Crystal record: Sr4NiPtO6 (C2/m)

This crystal was derived from Sr2PtO3 (Imm2; itself a constructed crystal) by replacing 50% of the Pt by Ni in an ordered pattern.

Quantum ESPRESSO relaxed the cell in PBEsol, with GBRV 1.5 ultrasoft PBEsol pseudopotentials, cutoffs of 45 Ry for the orbitals and 360 Ry for the density, and Gaussian smearing of 0.1 eV. That geometry also served for r2SCAN (VASP) and optB86b-vdW (VASP). A copy was also relaxed with the machine-learned potential SevenNet-l3i5.

Computing times, on virtual CPUs of a shared Intel Xeon server
Method | k-points | One run
PBEsol (Quantum ESPRESSO) | 6×7×7 | 3.3 min on 16 CPUs
optB86b-vdW (VASP) | 6×7×7 | not given
r2SCAN (VASP) | 6×7×7 | not given
HSE06 (VASP) | 6×6×6 | not given
SevenNet-l3i5 | n/a | 1.1 s on 1 CPU
PBEsol+DMFT (w2dynamics) | 6×8×8 | not given
One run is the wall time to compute the 12-atom cell from scratch, at fixed geometry with those k-points, plus any analysis of its bands, orbitals and charges, which differs between methods. HSE06 (VASP) takes its exact exchange from every second k-point along each axis. DMFT's k-points and times are for primitive cells, which can have fewer atoms, and one run covers its bands and all the iterations of its loop.

The properties listed below are for a state with no moment on Ni. Spin-orbit coupling is left out of the properties listed below, though the crystal holds Pt.

The crystal is monoclinic (C2/m). Its primitive cell in POSCAR format:
Sr4NiPtO6
1.0
3.5477 -3.8572 0
-3.5493 -3.8587 0
1.7746 1.9293 -6.2818
O Sr Ni Pt
6 4 1 1
Direct
0.5 0.0142 0.0284
0 0.5038 0.0076
0 0.1994 0.3988
0.5 0.689 0.378
0.7731 0.098 0.7032
0.2269 0.6052 0.7032
0 0.9998 0.9997
0.5 0.4963 0.9926
0.5 0.2069 0.4138
0 0.7034 0.4067
0 0.3516 0.7032
0.5 0.8516 0.7032

Property | Method and value
Band gap (eV) | r2SCAN gives 0.49, optB86b-vdW gives 0.07
Volume per atom (Å³) | PBEsol gives 14.33, SevenNet-l3i5 gives 15.22
Bulk modulus (GPa) | SevenNet-l3i5 gives 81

Dynamical mean-field theory (PBEsol+DMFT in w2dynamics; U = 8.9 eV and J = 0.93 eV on Ni d; a static U of 8 eV on O p) describes the paramagnet at 600 K. Such results depend on U and J, and a gap is typically 0.6 eV off. The paramagnet is an insulator, whose states are 14% Ni d just below the gap and 37% just above. It has a gap of about 2.3 eV and unscreened d moments of up to 1.8 μB.

At 0 K, SevenNet-l3i5 finds no imaginary vibration in a supercell of 48 atoms. Its PBEsol energy of mixing from Sr2PtO3 and Sr2NiO3 in the Imm2 structure is −8 meV/atom.